Relaxed point defects in HfTiO4 (P-1)

Each is one defect in a periodic cell, named by the atoms that it adds and removes. Nearby atoms may have rearranged, and its site needn't be the most stable one. Unless it was free, the lattice is the bulk crystal's, which may come from another functional.

One interstitial F atom (FHf16O64Ti16, charge +2, atomic moments summing to 0.9 μB), loosely relaxed in r2SCAN:
97
Lattice="-0.5554 -1.0788 10.6382 9.4808 -0.6269 5.44 -0.9285 9.4803 5.4822" pbc="T T T"
Hf -0.104 1.329 1.113
F 1.533 0.158 1.808
O 0.947 2.272 3.006
Ti 2.182 0.885 3.723
O 0.908 -0.078 4.701
O 5.668 -0.106 4.745
O 0.489 4.969 4.809
O 3.336 1.551 4.964
O 0.757 2.386 5.749
O 5.622 2.34 5.808
O 0.376 7.419 5.894
O 3.261 3.98 6.035
Hf 4.606 0.719 6.539
Hf -0.264 0.776 6.491
Hf 4.321 5.71 6.601
Hf -0.642 5.771 6.584
Ti 1.989 3.089 7.021
Ti 1.792 7.937 7.025
Ti 6.868 3.054 7.073
O 1.065 -0.524 7.35
O 5.97 -0.517 7.475
O 0.705 4.49 7.451
O 5.625 4.458 7.494
O 3.094 1.58 7.688
O 7.941 1.554 7.778
O 2.824 6.557 7.788
O 9.004 -0.861 8.284
O 0.663 1.789 8.34
O 5.482 1.83 8.374
O 0.372 6.806 8.436
O 5.226 6.766 8.502
O 2.709 3.901 8.687
O 7.626 3.869 8.743
O 2.347 8.868 8.721
Ti 1.768 0.292 9.021
Ti 1.444 5.286 9.119
Ti 6.51 0.488 9.206
Ti 6.343 5.259 9.17
Hf 3.99 2.641 9.585
Hf 8.978 2.603 9.623
Hf 3.713 7.627 9.644
Hf -1.029 7.59 9.717
O 0.489 -0.599 9.987
O 5.408 -0.664 10.066
O 0.211 4.394 10.12
O 5.067 4.362 10.154
O 3.027 0.987 10.291
O 7.952 0.967 10.334
O 2.708 6.002 10.366
O 7.568 5.964 10.455
O 5.427 1.732 11.038
O 0.439 1.842 11.086
O 0.161 6.799 11.202
O 4.98 6.791 11.219
O 2.943 3.404 11.365
O 7.842 3.396 11.404
O 2.651 8.447 11.448
O 7.441 8.413 11.509
Hf 4.325 0.188 11.847
Hf 3.948 5.128 11.933
Hf -0.897 5.191 11.924
Ti 1.67 2.494 12.371
Ti 6.604 2.498 12.402
Ti 1.41 7.546 12.467
Ti 6.128 7.456 12.455
O 5.65 -1.093 12.731
O 0.407 3.891 12.81
O 5.317 3.892 12.812
O 2.831 1.022 13.045
O 7.713 1.008 13.085
O 2.511 6.032 13.132
O 7.368 6.061 13.206
O 5.271 1.231 13.686
O 0.065 6.247 13.773
O 4.958 6.259 13.786
O 2.458 3.364 14.012
O 7.36 3.352 14.037
O 2.125 8.356 14.108
Ti 6.371 -0.282 14.384
Ti 1.182 4.762 14.434
O 6.886 8.339 14.355
Ti 6.111 4.762 14.458
Hf 8.662 2.042 14.941
Hf 3.824 2.13 14.886
Hf 3.455 7.074 14.982
O 4.824 3.864 15.455
O 7.621 0.426 15.669
O 7.324 5.39 15.776
O 2.374 5.512 15.755
O 4.753 6.275 16.542
O 7.564 2.853 16.718
O 2.406 7.911 16.759
O 7.28 7.866 16.851
Ti 5.992 6.967 17.826
O 7.111 5.476 18.509
O 6.702 7.782 19.496
Hf 8.043 6.494 20.355

One interstitial S atom (Hf16O64STi16, charge -2), loosely relaxed in r2SCAN:
97
Lattice="-0.5554 -1.0788 10.6382 9.4808 -0.6269 5.44 -0.9285 9.4803 5.4822" pbc="T T T"
Hf -0.029 1.232 1.188
O 0.968 2.371 3.135
Ti 1.973 0.806 3.788
O 5.608 -0.096 4.722
O 0.415 4.953 4.788
O 0.769 -0.028 4.907
O 3.329 1.555 4.881
O 0.703 2.39 5.798
O 5.591 2.354 5.874
O 0.348 7.383 5.864
O 3.25 3.975 6.046
Hf 4.558 0.73 6.505
Hf -0.314 0.772 6.536
Hf -0.663 5.712 6.581
Hf 4.252 5.748 6.631
Ti 1.989 3.065 7.016
Ti 6.852 3.02 7.108
Ti 1.48 8.005 7.265
O 1.014 -0.513 7.397
O 5.905 -0.495 7.398
O 0.724 4.456 7.432
O 5.561 4.44 7.52
O 3.043 1.529 7.612
O 7.995 1.529 7.81
O 2.745 6.508 7.83
O -0.29 9.048 8.002
O 0.648 1.824 8.382
O 5.516 1.783 8.419
O 0.295 6.664 8.421
O 5.179 6.781 8.493
O 2.741 3.862 8.68
O 7.566 3.839 8.771
Ti 1.725 0.314 9.006
O 2.177 8.701 8.997
Ti 6.619 0.266 9.101
Ti 1.472 5.259 9.101
Ti 6.328 5.283 9.137
Hf 4.101 2.68 9.6
Hf 8.897 2.566 9.67
Hf 3.687 7.591 9.694
O 0.366 -0.562 9.916
O 5.319 -0.637 10.036
O 0.192 4.408 10.107
O 3.064 1.064 10.152
O 5.09 4.41 10.195
O 7.89 0.925 10.361
O 7.547 5.94 10.418
O 2.682 5.981 10.402
O 0.361 1.909 11.14
O 5.345 1.781 11.175
O 0.142 6.887 11.171
O 2.901 3.505 11.33
O 4.953 6.82 11.261
O 7.807 3.356 11.438
O 2.625 8.434 11.538
O 7.417 8.398 11.506
Hf 4.221 0.081 11.726
Hf -0.903 5.27 11.847
Hf 3.962 5.183 11.982
S 1.826 -0.299 12.09
Ti 1.728 2.551 12.376
Ti 6.527 2.471 12.482
Ti 1.347 7.542 12.486
Ti 6.188 7.505 12.532
O 5.639 -0.996 12.734
O 0.417 3.997 12.756
O 5.285 3.894 12.851
O 3.269 1.507 13.007
O 7.718 1.008 13.14
O 2.455 6.045 13.136
O 7.321 6.004 13.108
O 0.001 6.295 13.746
O 4.894 6.208 13.803
O 5.488 1.368 13.961
O 2.362 3.407 14.05
O 7.385 3.391 14.059
O 2.019 8.313 14.2
O 6.768 8.222 14.28
Ti 6.358 -0.243 14.443
Ti 1.119 4.784 14.432
Ti 6.11 4.785 14.49
Hf 3.812 2.166 14.884
Hf 8.621 2.039 15.007
Hf 3.396 7.039 15.023
Hf 8.396 7.189 14.992
O 4.838 3.871 15.489
O 7.599 0.411 15.739
O 2.425 5.368 15.676
O 7.365 5.473 15.695
O 4.802 6.231 16.539
O 7.506 2.897 16.748
O 2.583 7.575 16.841
O 7.212 7.881 16.876
Ti 5.94 7.011 17.834
O 7.061 5.463 18.476
O 6.658 7.768 19.508
Hf 7.987 6.493 20.359

One interstitial S atom (Hf16O64STi16), loosely relaxed in r2SCAN:
97
Lattice="-0.5554 -1.0788 10.6382 9.4808 -0.6269 5.44 -0.9285 9.4803 5.4822" pbc="T T T"
Hf -0.001 1.28 1.218
O 1.361 -0.015 2.12
O 3.723 -0.285 2.947
O 0.949 2.329 3.063
Ti 2.256 0.943 3.589
O 0.556 -0.086 4.655
O 5.719 -0.088 4.756
O 0.472 4.896 4.824
O 3.444 1.668 4.942
O 0.713 2.307 5.809
O 5.676 2.386 5.839
O 0.4 7.363 5.877
O 3.221 4 6.074
Hf -0.353 0.701 6.532
Hf 4.649 0.794 6.55
Hf -0.632 5.739 6.576
Hf 4.252 5.73 6.648
Ti 1.981 3.063 7.037
Ti 1.666 8.085 7.064
Ti 6.841 3.015 7.176
O 5.97 -0.52 7.394
O 0.699 4.464 7.46
O 5.613 4.466 7.527
O 0.715 -0.723 7.614
O 3.085 1.552 7.693
O 7.99 1.518 7.836
O 2.746 6.654 7.802
O 0.646 1.741 8.374
O 5.526 1.762 8.419
O 5.184 6.746 8.496
O 0.289 6.763 8.472
O 2.706 3.872 8.71
O 7.64 3.878 8.775
Ti 6.644 0.213 9.11
Ti 1.727 0.273 9.061
Ti 1.416 5.277 9.137
Ti 6.332 5.275 9.21
Hf 4.018 2.581 9.616
Hf 3.733 7.673 9.617
Hf 8.916 2.525 9.683
O 5.342 -0.667 10.038
O 0.178 4.352 10.105
O 0.544 -0.618 10.155
O 5.083 4.323 10.172
O 2.98 0.967 10.301
O 2.695 6.029 10.345
O 7.848 0.934 10.404
O 7.604 5.971 10.446
S 1.274 8.852 10.749
O 0.429 1.829 11.117
O 5.252 1.722 11.191
O -0.065 6.684 11.245
O 5.046 6.775 11.184
O 2.911 3.458 11.348
O 7.789 3.373 11.443
O 2.907 8.389 11.487
O 7.538 8.38 11.568
Hf 4.219 0.039 11.907
Hf 3.958 5.201 11.913
Ti 1.656 2.576 12.347
Ti 6.515 2.437 12.405
Ti 6.228 7.495 12.493
Ti 1.173 7.434 12.554
O 5.71 -1.073 12.699
O 5.223 3.84 12.84
O 0.388 3.928 12.804
O 2.793 1.103 13.009
O 7.689 0.983 13.117
O 2.449 6.02 13.099
O 7.339 5.951 13.197
O 5.256 1.197 13.744
O 0.065 6.234 13.817
O 4.891 6.208 13.757
O 2.429 3.366 14.019
O 2.066 8.375 14.021
O 7.266 3.271 14.08
O 6.91 8.237 14.209
Ti 6.4 -0.286 14.406
Ti 6.031 4.705 14.433
Ti 1.166 4.721 14.47
Hf 3.852 2.173 14.869
Hf 3.399 7.068 14.932
Hf 8.621 2.003 14.965
Hf 8.224 6.921 15.059
O 4.781 3.891 15.518
O 7.661 0.351 15.685
O 2.406 5.448 15.698
O 7.181 5.34 15.788
O 4.658 6.297 16.564
O 2.273 7.879 16.589
O 7.528 2.76 16.729
O 7.173 7.814 16.838
Hf 8.45 4.479 17.384
Ti 5.939 6.933 17.829
O 7.075 5.451 18.54
O 6.66 7.733 19.523
Hf 8.058 6.55 20.371

One interstitial S atom (Hf16O64STi16, charge +2), loosely relaxed in r2SCAN:
97
Lattice="-0.5554 -1.0788 10.6382 9.4808 -0.6269 5.44 -0.9285 9.4803 5.4822" pbc="T T T"
Hf -0.027 1.303 1.148
O 1.276 0.01 2.092
O 0.889 2.354 3
Ti 1.924 0.947 3.788
O 0.753 -0.077 4.715
O 5.678 -0.122 4.651
O 0.45 4.933 4.787
O 3.319 1.525 4.916
O 0.765 2.33 5.696
O 5.62 2.32 5.765
O 0.328 7.344 5.883
O 3.197 3.969 6.013
Hf 4.582 0.722 6.513
Hf -0.297 0.762 6.477
Hf -0.717 5.666 6.557
Hf 4.21 5.696 6.666
Ti 1.953 3.059 7.008
Ti 6.834 3.017 7.071
Ti 1.357 7.913 7.265
O 5.93 -0.562 7.382
O 1.046 -0.504 7.372
O 5.52 4.374 7.531
O 0.661 4.451 7.456
O 7.955 1.52 7.749
O 3.09 1.579 7.655
O 2.698 6.522 7.87
O 5.522 1.731 8.347
O 0.653 1.8 8.323
O 5.201 6.688 8.522
O 0.294 6.802 8.461
O 7.58 3.842 8.729
O 2.708 3.903 8.659
Ti 1.749 0.286 9.029
O 2.186 8.799 8.961
Ti 6.63 0.252 9.065
Ti 1.465 5.269 9.103
Ti 6.313 5.231 9.171
Hf 4.075 2.671 9.489
Hf 8.875 2.572 9.621
Hf 3.753 7.442 9.835
O 0.504 -0.622 10.031
O 5.317 -0.616 10.039
O 0.185 4.422 10.119
O 3.052 1.039 10.234
O 5.042 4.386 10.176
O 7.898 0.923 10.333
O 2.636 5.897 10.463
O 7.537 5.939 10.456
O 0.458 1.834 11.065
O 5.408 1.926 11.054
O 0.102 6.851 11.216
O 2.956 3.396 11.339
O 4.979 6.732 11.312
O 7.819 3.339 11.395
O 2.651 8.406 11.529
O 7.495 8.395 11.515
Hf 4.313 0.439 11.746
Hf -0.896 5.205 11.904
Hf 3.935 5.1 12.017
Ti 1.675 2.567 12.344
Ti 6.572 2.488 12.468
Ti 1.348 7.527 12.501
Ti 6.26 7.492 12.527
O 5.783 -1.004 12.56
O 0.416 3.953 12.79
O 5.299 3.871 12.875
O 2.785 1.123 13.006
O 7.7 0.991 13.11
O 2.495 6.049 13.175
O 7.363 5.989 13.21
O 5.278 1.269 13.661
O 0.04 6.265 13.795
O 4.933 6.197 13.861
O 2.473 3.424 13.993
O 7.372 3.359 14.055
O 2.032 8.293 14.239
O 6.945 8.286 14.191
Ti 6.464 -0.238 14.38
Ti 6.053 4.712 14.518
Ti 1.161 4.772 14.458
Hf 3.771 2.103 14.871
Hf 8.684 2.063 14.96
Hf 3.475 7.038 14.983
Hf 8.271 7.033 15.096
O 4.793 3.834 15.511
O 7.644 0.418 15.658
O 7.239 5.439 15.829
O 2.373 5.509 15.758
O 4.679 6.26 16.606
O 7.541 2.846 16.729
O 7.252 7.857 16.84
O 2.428 7.86 17.173
Ti 6.034 6.883 17.776
O 7.103 5.448 18.529
S 3.122 8.063 18.724
O 6.686 7.767 19.463
Hf 7.999 6.484 20.374

One interstitial S atom (Hf16O64STi16, charge +4), loosely relaxed in r2SCAN:
97
Lattice="-0.5554 -1.0788 10.6382 9.4808 -0.6269 5.44 -0.9285 9.4803 5.4822" pbc="T T T"
Hf -0.054 1.286 1.139
O 1.369 0.097 2.111
O 0.877 2.474 3.008
Ti 2.127 1.243 3.484
O 1.144 -0.238 4.711
O 5.609 -0.146 4.827
O 0.486 4.897 4.831
O 3.304 1.589 4.927
O 0.728 2.267 5.766
O 5.631 2.306 5.79
O 0.357 7.379 5.91
O 3.227 3.973 6.032
Hf -0.381 0.781 6.615
Hf 4.592 0.775 6.568
Hf -0.656 5.735 6.6
Hf 4.279 5.692 6.615
Ti 1.975 3.065 7.016
Ti 6.858 2.972 7.098
Ti 1.582 8.043 7.086
O 0.714 4.482 7.449
O 0.894 -0.56 7.503
O 5.82 -0.612 7.465
O 5.609 4.356 7.506
O 3.069 1.578 7.7
O 7.944 1.472 7.812
O 2.819 6.672 7.784
O 5.522 1.731 8.368
O 0.619 1.804 8.365
O 5.329 6.634 8.376
O 0.276 6.788 8.448
O 2.734 3.912 8.665
O 7.699 3.856 8.697
Ti 1.718 0.348 9.103
Ti 6.65 0.262 9.101
Ti 1.467 5.281 9.098
O 2.326 8.865 9.066
Ti 6.413 5.161 9.166
Hf 4.038 7.519 9.525
Hf 4.05 2.631 9.56
Hf 8.876 2.556 9.734
O 5.403 -0.658 10.124
O 0.491 -0.613 10.087
O 0.193 4.422 10.094
O 5.114 4.35 10.158
S 1.421 8.246 10.229
O 3.029 1.022 10.296
O 2.811 6.06 10.299
O 7.908 0.887 10.392
O 7.577 5.925 10.467
O 0.438 1.833 11.068
O 5.35 1.794 11.104
O 5.044 6.813 11.182
O 2.936 3.497 11.311
O 7.8 3.367 11.421
O -0.015 6.826 11.36
O 7.476 8.383 11.54
O 2.255 8.571 11.474
Hf 4.354 0.151 11.81
Hf -0.992 5.129 11.889
Hf 3.956 5.219 11.911
Ti 1.658 2.639 12.261
Ti 6.515 2.493 12.42
Ti 6.202 7.506 12.546
O 5.229 3.869 12.836
O 0.469 4.019 12.753
O 5.509 -1.235 12.852
Ti 1.077 7.353 12.883
O 2.777 1.016 12.966
O 7.634 0.996 13.145
O 2.473 6.042 13.121
O 7.325 5.989 13.232
O 5.208 1.17 13.679
O 4.906 6.227 13.774
O 2.437 3.297 13.998
O 0.059 6.24 13.964
O 7.296 3.336 14.051
O 6.984 8.314 14.184
O 2.067 8.366 14.17
Ti 6.007 4.708 14.437
Ti 6.311 -0.289 14.453
Ti 1.223 4.661 14.505
Hf 3.83 2.127 14.911
Hf 8.605 2.044 14.962
Hf 3.459 7.083 15.008
Hf 8.168 6.923 15.051
O 4.79 3.84 15.506
O 7.602 0.384 15.683
O 2.424 5.465 15.712
O 7.211 5.364 15.794
O 4.719 6.278 16.542
O 7.539 2.791 16.701
O 2.301 7.923 16.847
O 7.251 7.871 16.814
Ti 5.99 6.944 17.805
O 7.157 5.506 18.536
O 6.641 7.788 19.492
Hf 7.95 6.53 20.428

One interstitial S atom (Hf16O64STi16, charge +6), loosely relaxed in r2SCAN:
97
Lattice="-0.5554 -1.0788 10.6382 9.4808 -0.6269 5.44 -0.9285 9.4803 5.4822" pbc="T T T"
Hf 0.015 1.238 1.118
O 1.395 0.042 2
O 0.958 2.297 3.148
Ti 2.112 0.715 3.748
O 0.781 -0.148 4.671
O 5.701 -0.167 4.776
O 3.345 1.523 4.927
O 0.444 4.91 4.903
O 5.651 2.302 5.783
O 0.421 7.332 5.828
O 0.664 2.318 5.88
O 3.186 3.966 6.114
Hf 4.592 0.66 6.492
Hf 4.277 5.65 6.638
Hf -0.648 5.722 6.593
Ti 1.936 3.022 6.999
Ti 1.674 8.117 7.046
Ti 6.869 2.948 7.104
O 1.002 -0.41 7.334
O 5.893 -0.685 7.423
O 0.756 4.508 7.532
O 3.094 1.564 7.612
O 8.085 1.59 7.731
O 5.305 4.158 7.783
O 2.737 6.477 7.845
O 5.646 1.599 8.255
O 0.282 6.834 8.419
O 5.188 6.688 8.465
O 7.52 3.857 8.757
O 2.413 8.818 8.761
Ti 1.823 0.185 8.885
O 0.856 2.106 8.851
Ti 6.659 0.113 9.047
Ti 1.466 5.546 9.012
O 2.593 3.68 9.053
Ti 6.317 5.285 9.256
Hf 4.456 2.725 9.358
Hf 8.865 2.605 9.664
Hf 3.752 7.583 9.695
O 0.548 -0.552 9.998
O 5.371 -0.637 10.103
O 2.763 1.542 10.13
O 0.536 4.055 10.141
S 1.676 2.821 10.165
O 7.857 0.943 10.301
O 5.068 4.377 10.323
O 2.687 5.975 10.398
O 7.538 5.978 10.506
O 5.269 1.803 11.063
O 0.631 1.964 11.167
O 0.14 6.685 11.151
O 4.976 6.749 11.251
O 2.494 3.438 11.416
O 7.766 3.383 11.409
O 2.586 8.412 11.427
O 7.542 8.411 11.532
Hf 9.022 0.021 11.748
Hf 4.368 0.171 11.924
Hf -0.987 5.207 12.021
Hf 3.935 5.182 12.005
Ti 6.514 2.499 12.409
Ti 1.359 7.486 12.392
Ti 6.26 7.439 12.478
O 5.626 -1.141 12.767
Ti 1.544 2.486 12.923
O 5.132 3.773 12.936
O 0.245 3.895 13.025
O 7.841 1.049 13.116
O 2.878 1.087 13.051
O 7.327 5.958 13.221
O 2.425 6.057 13.152
O 5.346 1.17 13.693
O 4.875 6.156 13.806
O 0.007 6.331 13.778
O 7.282 3.383 14.003
O 6.999 8.266 14.139
O 2.152 8.393 14.087
O 2.457 3.451 14.173
Ti 6.394 -0.354 14.432
Ti 5.991 4.735 14.524
Ti 1.051 4.899 14.605
Hf 3.874 2.06 14.909
Hf 8.39 2.068 14.942
Hf 3.457 7.075 15.009
Hf 8.251 6.962 15.06
O 4.84 3.781 15.625
O 7.667 0.378 15.683
O 7.315 5.301 15.785
O 2.39 5.527 15.805
O 4.721 6.236 16.544
O 7.553 2.846 16.724
O 2.315 8.041 16.735
O 7.162 7.745 16.775
Ti 5.908 6.897 17.848
O 7.03 5.405 18.558
O 6.725 7.773 19.458
Hf 8.015 6.53 20.419

One interstitial S atom (Hf16O64STi16, charge -1, atomic moments summing to 0.9 μB), loosely relaxed in r2SCAN:
97
Lattice="-0.5554 -1.0788 10.6382 9.4808 -0.6269 5.44 -0.9285 9.4803 5.4822" pbc="T T T"
Hf 0.01 1.286 1.219
O 1.352 -0.015 2.1
O 3.745 -0.285 2.942
O 0.926 2.336 3.042
Ti 2.25 0.941 3.62
O 0.546 -0.096 4.663
O 5.732 -0.087 4.753
O 0.465 4.89 4.822
O 3.48 1.674 4.973
O 0.721 2.307 5.8
O 5.694 2.384 5.847
O 0.407 7.359 5.864
O 3.219 4.003 6.083
Hf -0.338 0.691 6.528
Hf 4.644 0.796 6.55
Hf -0.629 5.741 6.564
Hf 4.245 5.735 6.655
Ti 1.978 3.06 7.039
Ti 1.644 8.096 7.086
Ti 6.846 3.02 7.176
O 5.981 -0.513 7.389
O 0.698 4.464 7.457
O 5.612 4.474 7.526
O 0.686 -0.732 7.627
O 3.088 1.558 7.708
O 7.978 1.516 7.827
O 2.738 6.644 7.816
O 0.649 1.744 8.362
O 5.522 1.764 8.429
O 0.289 6.767 8.455
O 5.177 6.754 8.503
O 2.703 3.873 8.716
O 7.632 3.875 8.784
Ti 1.74 0.257 9.043
Ti 6.64 0.211 9.11
Ti 1.421 5.284 9.134
Ti 6.33 5.283 9.211
Hf 4.012 2.578 9.626
Hf 3.718 7.687 9.623
Hf 8.918 2.52 9.673
O 5.338 -0.67 10.034
O 0.179 4.354 10.097
O 0.544 -0.61 10.154
O 5.084 4.322 10.168
O 2.975 0.965 10.308
O 7.846 0.936 10.398
O 2.687 6.03 10.357
O 7.611 5.978 10.434
S 1.279 8.861 10.768
O 0.429 1.838 11.107
O 5.249 1.717 11.198
O -0.097 6.685 11.211
O 5.053 6.77 11.187
O 7.786 3.375 11.446
O 2.919 3.459 11.352
O 2.931 8.391 11.493
O 7.541 8.382 11.566
Hf 4.201 0.028 11.914
Hf -1.02 5.113 11.944
Hf 3.959 5.204 11.921
Ti 6.515 2.432 12.406
Ti 1.666 2.561 12.355
Ti 1.181 7.418 12.523
Ti 6.233 7.5 12.492
O 5.719 -1.059 12.693
O 5.227 3.844 12.834
O 0.392 3.924 12.801
O 2.806 1.115 13.01
O 7.694 0.98 13.107
O 2.471 6.003 13.12
O 7.342 5.948 13.186
O 5.265 1.205 13.755
O 0.046 6.207 13.808
O 4.902 6.215 13.767
O 2.422 3.359 14.024
O 2.069 8.373 14.033
O 7.266 3.266 14.083
O 6.909 8.237 14.209
Ti 6.405 -0.281 14.403
Ti 6.028 4.705 14.435
Ti 1.159 4.727 14.466
Hf 3.846 2.167 14.871
Hf 3.385 7.064 14.931
Hf 8.629 2.002 14.959
Hf 8.225 6.921 15.057
O 4.778 3.89 15.517
O 7.668 0.356 15.678
O 2.407 5.437 15.704
O 7.166 5.343 15.782
O 4.651 6.298 16.57
O 2.268 7.868 16.594
O 7.533 2.766 16.733
O 7.16 7.817 16.836
Ti 5.934 6.935 17.829
O 7.064 5.448 18.527
O 6.653 7.727 19.525
Hf 8.074 6.562 20.358

One interstitial S atom (Hf16O64STi16, charge +1, atomic moments summing to 0.8 μB), loosely relaxed in r2SCAN:
97
Lattice="-0.5554 -1.0788 10.6382 9.4808 -0.6269 5.44 -0.9285 9.4803 5.4822" pbc="T T T"
Hf -0.014 1.274 1.192
O 1.376 -0.013 2.086
O 3.759 -0.282 2.914
O 0.95 2.33 3.049
Ti 2.282 0.964 3.5
O 0.678 -0.073 4.683
O 5.721 -0.098 4.769
O 0.46 4.907 4.826
O 3.365 1.589 4.971
O 0.697 2.327 5.824
O 5.643 2.38 5.845
O 0.382 7.348 5.896
O 3.216 3.974 6.081
Hf -0.383 0.753 6.557
Hf 4.658 0.798 6.584
Hf -0.647 5.724 6.593
Hf 4.252 5.715 6.64
Ti 1.686 8.071 7.042
Ti 1.966 3.063 7.064
Ti 6.845 3.003 7.169
O 0.905 -0.582 7.439
O 5.941 -0.546 7.421
O 0.698 4.478 7.473
O 5.614 4.453 7.52
O 3.093 1.558 7.72
O 7.989 1.51 7.824
O 2.763 6.652 7.799
O 0.636 1.761 8.384
O 5.537 1.758 8.431
O 5.209 6.738 8.488
O 0.296 6.784 8.51
O 2.702 3.881 8.724
O 7.648 3.871 8.763
Ti 6.649 0.218 9.117
Ti 1.756 0.278 9.05
Ti 6.337 5.243 9.199
Ti 1.412 5.282 9.151
Hf 4.013 2.581 9.624
Hf 3.792 7.665 9.576
Hf 8.929 2.528 9.684
O 5.365 -0.672 10.058
O 0.528 -0.63 10.076
O 0.169 4.359 10.116
O 5.07 4.334 10.168
O 2.984 0.966 10.313
O 2.685 6.08 10.349
O 7.872 0.925 10.398
O 7.563 5.941 10.483
S 1.272 8.711 10.593
O 0.425 1.826 11.117
O 5.26 1.726 11.196
O 5.01 6.813 11.192
O -0.098 6.681 11.268
O 7.787 3.362 11.442
O 2.903 3.47 11.354
O 2.793 8.464 11.492
O 7.519 8.373 11.556
Hf 4.242 0.033 11.906
Hf 3.954 5.21 11.906
Ti 1.641 2.593 12.347
Ti 6.501 2.46 12.414
Ti 6.221 7.488 12.509
Ti 1.181 7.41 12.559
O 5.73 -1.092 12.705
O 0.383 3.944 12.811
O 5.227 3.865 12.825
O 2.802 1.113 13.012
O 7.664 1.003 13.14
O 2.457 6.008 13.109
O 7.342 5.958 13.224
O 5.233 1.183 13.762
O 4.903 6.216 13.759
O 0.066 6.281 13.837
O 2.403 3.348 14.042
O 2.081 8.354 14.04
O 7.262 3.291 14.085
O 6.956 8.267 14.197
Ti 6.403 -0.289 14.404
Ti 6.004 4.693 14.442
Ti 1.163 4.729 14.482
Hf 3.807 2.132 14.903
Hf 3.41 7.066 14.941
Hf 8.614 2.008 14.97
Hf 8.184 6.895 15.068
O 4.753 3.861 15.502
O 7.648 0.354 15.693
O 2.402 5.447 15.709
O 7.148 5.342 15.811
O 4.67 6.282 16.566
O 2.283 7.88 16.581
O 7.515 2.758 16.722
O 7.206 7.83 16.825
Hf 8.435 4.466 17.39
Ti 5.97 6.927 17.812
O 7.081 5.446 18.57
O 6.727 7.766 19.484
Hf 8.014 6.502 20.411

One interstitial S atom (Hf16O64STi16, charge +3, atomic moments summing to 0.8 μB), loosely relaxed in r2SCAN:
97
Lattice="-0.5554 -1.0788 10.6382 9.4808 -0.6269 5.44 -0.9285 9.4803 5.4822" pbc="T T T"
Hf -0.031 1.264 1.207
O 1.34 -0.031 2.147
O 3.735 -0.321 2.935
O 0.935 2.348 3.035
Ti 2.329 1.077 3.39
O 0.917 -0.152 4.844
O 5.614 -0.129 4.815
O 0.477 4.874 4.849
O 3.322 1.556 4.924
O 0.69 2.303 5.846
O 5.612 2.335 5.838
O 0.365 7.351 5.922
O 3.225 3.964 6.047
Hf -0.387 0.762 6.637
Hf 4.6 0.792 6.588
Hf -0.654 5.725 6.608
Hf 4.292 5.694 6.602
Ti 1.696 8.074 7.023
Ti 6.85 2.976 7.146
Ti 1.968 3.078 7.051
O 0.858 -0.601 7.539
O 5.82 -0.601 7.456
O 5.623 4.395 7.51
O 0.703 4.483 7.478
O 3.067 1.584 7.717
O 2.793 6.648 7.742
O 7.961 1.478 7.842
O 5.519 1.741 8.405
O 0.621 1.775 8.415
O 5.287 6.678 8.398
O 0.279 6.769 8.512
O 2.726 3.909 8.698
O 7.65 3.816 8.769
Ti 1.726 0.323 9.109
Ti 6.65 0.25 9.118
Ti 1.435 5.283 9.131
Ti 6.395 5.178 9.181
Hf 3.917 7.606 9.435
Hf 4.027 2.607 9.6
Hf 8.928 2.504 9.717
O 5.403 -0.662 10.105
O 0.522 -0.626 10.137
O 0.178 4.389 10.122
O 5.084 4.355 10.166
O 3.005 1 10.31
O 2.732 6.15 10.285
S 1.301 8.493 10.279
O 7.901 0.88 10.415
O 7.559 5.928 10.481
O 0.411 1.828 11.117
O 5.296 1.744 11.166
O 4.997 6.852 11.154
O 2.893 3.52 11.321
O 0.041 6.821 11.305
O 7.793 3.35 11.443
O 2.197 8.638 11.514
O 7.478 8.381 11.554
Hf 4.308 0.052 11.869
Hf -0.993 5.128 11.87
Hf 3.96 5.235 11.88
Ti 1.631 2.642 12.298
Ti 6.51 2.468 12.415
Ti 6.171 7.499 12.51
O 5.679 -1.172 12.769
O 5.223 3.868 12.824
O 0.412 4.001 12.8
O 2.815 1.127 12.939
Ti 1.084 7.346 12.864
O 2.473 6.041 13.102
O 7.642 0.995 13.176
O 7.327 5.981 13.219
O 5.217 1.153 13.743
O 4.914 6.218 13.732
O 2.414 3.313 14.028
O 0.063 6.248 13.958
O 7.277 3.314 14.075
O 2.107 8.394 14.084
O 6.963 8.308 14.173
Ti 6.013 4.697 14.413
Ti 6.347 -0.307 14.454
Ti 1.198 4.659 14.529
Hf 3.825 2.128 14.91
Hf 8.592 2.013 14.989
Hf 8.146 6.915 15.028
Hf 3.466 7.086 14.956
O 4.785 3.844 15.495
O 7.604 0.365 15.722
O 2.436 5.457 15.691
O 7.214 5.356 15.79
O 4.724 6.276 16.529
O 2.301 7.9 16.593
O 7.529 2.789 16.738
O 7.251 7.844 16.813
Ti 6.013 6.92 17.8
O 7.152 5.456 18.543
O 6.687 7.765 19.505
Hf 7.97 6.521 20.461
